Relaxed point defects in Zn2SnSiAs4 (I-4)

Each is one defect in a periodic cell, named by the atoms that it adds and removes. Nearby atoms may have rearranged, and its site needn't be the most stable one. Unless it was free, the lattice is the bulk crystal's, which may come from another functional.

One interstitial H atom (As24HSi6Sn6Zn12, charge +1), relaxed in r2SCAN:
49
Lattice="2.8663 -8.5989 -5.6782 2.8663 8.5989 -5.6782 8.5989 -2.8663 5.6782" pbc="T T T"
Zn 5.729 -2.803 -8.51
As 7.239 -4.194 -7.165
As 4.198 -1.445 -7.159
As 9.929 -1.44 -7.2
As 7.289 1.484 -7.196
As 4.2 4.284 -7.191
Zn 2.881 -8.568 -5.678
Sn 5.718 -5.711 -5.675
Zn 2.869 -2.854 -5.662
Zn 8.617 -2.83 -5.683
Sn 5.73 0.058 -5.681
Zn 2.883 2.937 -5.658
Zn 8.582 2.872 -5.672
As 7.186 -7.256 -4.17
As 4.275 -4.167 -4.164
As 7.148 -1.551 -4.198
As 12.936 -1.532 -4.171
As 4.257 1.582 -4.164
As 10.038 1.566 -4.201
As 7.194 4.225 -4.185
As 4.281 7.308 -4.178
As 10.002 -4.129 -4.13
Zn 8.918 -0.317 -3.122
Zn 2.874 -5.72 -2.85
Zn 2.846 0.019 -2.851
Si 5.644 3.008 -2.88
Si 5.736 -8.58 -2.835
Zn 8.598 -5.724 -2.84
Si 5.729 -2.863 -2.817
Si 11.508 -2.854 -2.811
H 7.824 1.04 -2.299
As 10.163 -7.104 -1.518
As 7.046 -4.325 -1.505
As 4.411 -1.381 -1.532
As 1.32 1.432 -1.519
As 10.165 4.368 -1.531
As 10.218 -1.43 -1.445
As 6.834 1.674 -1.308
Sn 8.633 -8.59 -0.03
Sn 8.59 -2.873 0.003
Sn 2.864 -2.83 -0.014
Zn 5.688 -0.061 0.052
Sn 8.66 2.991 0.074
As 10.053 -4.408 1.508
As 7.17 -1.301 1.506
As 10.069 1.359 1.522
Zn 5.739 -2.835 2.822
Si 8.609 0.036 2.845
Si 8.612 -5.724 2.858

One interstitial H atom (As24HSi6Sn6Zn12, charge -1), loosely relaxed in r2SCAN:
49
Lattice="2.8663 -8.5989 -5.6782 2.8663 8.5989 -5.6782 8.5989 -2.8663 5.6782" pbc="T T T"
Si 8.574 0.045 -8.494
Zn 5.836 -2.933 -8.436
As 4.212 -1.497 -7.207
As 9.868 -1.432 -7.157
As 7.261 1.489 -7.156
As 4.162 4.297 -7.169
Sn 5.773 -5.646 -5.726
Zn 8.485 -2.909 -5.732
Zn 2.862 -2.836 -5.663
Sn 5.673 0.031 -5.656
Sn 11.422 0.027 -5.657
Zn 14.304 -2.829 -5.635
As 7.149 -7.234 -4.155
As 4.265 -4.169 -4.164
As 9.994 -4.139 -4.188
As 7.165 -1.536 -4.178
As 4.155 1.538 -4.19
As 7.238 4.303 -4.215
As 12.89 -1.517 -4.144
H 6.916 1.611 -4.09
As 9.97 1.57 -4.147
As 4.249 7.311 -4.139
Si 6.071 2.494 -3.181
Zn 8.614 -5.705 -2.863
Zn 2.864 -5.714 -2.823
Si 11.474 -2.888 -2.811
Si 5.709 -2.832 -2.832
Zn 2.796 0.019 -2.812
Zn 8.605 -0.037 -2.802
Si 11.431 2.884 -2.814
Zn 8.579 5.776 -2.788
As 4.551 4.176 -1.627
As 10.125 -7.115 -1.488
As 7.062 -4.295 -1.538
As 4.393 -1.363 -1.499
As 10.164 -1.426 -1.492
As 1.292 1.442 -1.459
As 10.127 4.348 -1.474
As 7.109 1.314 -1.398
Zn 5.738 -5.66 -0.006
Sn 2.836 -2.812 0.009
Sn 8.573 -2.844 0.014
Zn 11.4 0.05 0.014
Sn 8.58 2.878 0.035
Zn 5.689 0.006 0.079
As 10.02 -4.404 1.522
As 7.129 -1.307 1.552
As 10.042 1.355 1.551
Si 8.588 0.023 2.873

One interstitial H atom (As24HSi6Sn6Zn12, atomic moments summing to 0.4 μB), loosely relaxed in r2SCAN:
49
Lattice="2.8663 -8.5989 -5.6782 2.8663 8.5989 -5.6782 8.5989 -2.8663 5.6782" pbc="T T T"
Zn 5.725 -2.819 -8.517
As 7.241 -4.184 -7.176
As 4.201 -1.463 -7.173
As 9.939 -1.428 -7.189
As 7.281 1.474 -7.175
As 4.204 4.289 -7.197
Zn 2.871 -8.564 -5.671
Sn 5.737 -5.705 -5.676
Zn 2.875 -2.865 -5.671
Zn 8.623 -2.824 -5.683
Sn 5.716 0.038 -5.667
Zn 2.882 2.917 -5.694
Zn 8.587 2.877 -5.663
As 7.191 -7.259 -4.155
As 4.271 -4.175 -4.154
As 7.161 -1.554 -4.195
As 12.918 -1.531 -4.168
As 4.236 1.579 -4.164
As 10.028 1.562 -4.185
As 7.19 4.218 -4.17
As 4.282 7.309 -4.174
As 10.004 -4.121 -4.149
Zn 8.87 -0.244 -3.084
Zn 8.615 -5.704 -2.855
Si 5.632 2.988 -2.86
Si 5.733 -8.574 -2.822
Zn 2.871 -5.738 -2.842
Si 5.737 -2.864 -2.822
Si 11.494 -2.858 -2.813
Zn 2.836 0.01 -2.845
H 7.864 1 -2.213
As 10.199 -7.098 -1.571
As 7.054 -4.324 -1.501
As 4.415 -1.386 -1.533
As 10.211 -1.411 -1.498
As 1.321 1.435 -1.51
As 10.167 4.361 -1.532
As 6.766 1.675 -1.285
Sn 8.65 -8.544 -0.033
Sn 2.869 -2.834 -0.008
Sn 8.61 -2.849 -0.008
Zn 5.672 -0.06 0.063
Sn 8.629 2.96 0.051
As 10.054 -4.419 1.494
As 7.177 -1.291 1.506
As 10.099 1.344 1.487
Zn 5.746 -2.828 2.824
Si 8.644 0.045 2.819
Si 8.61 -5.722 2.851
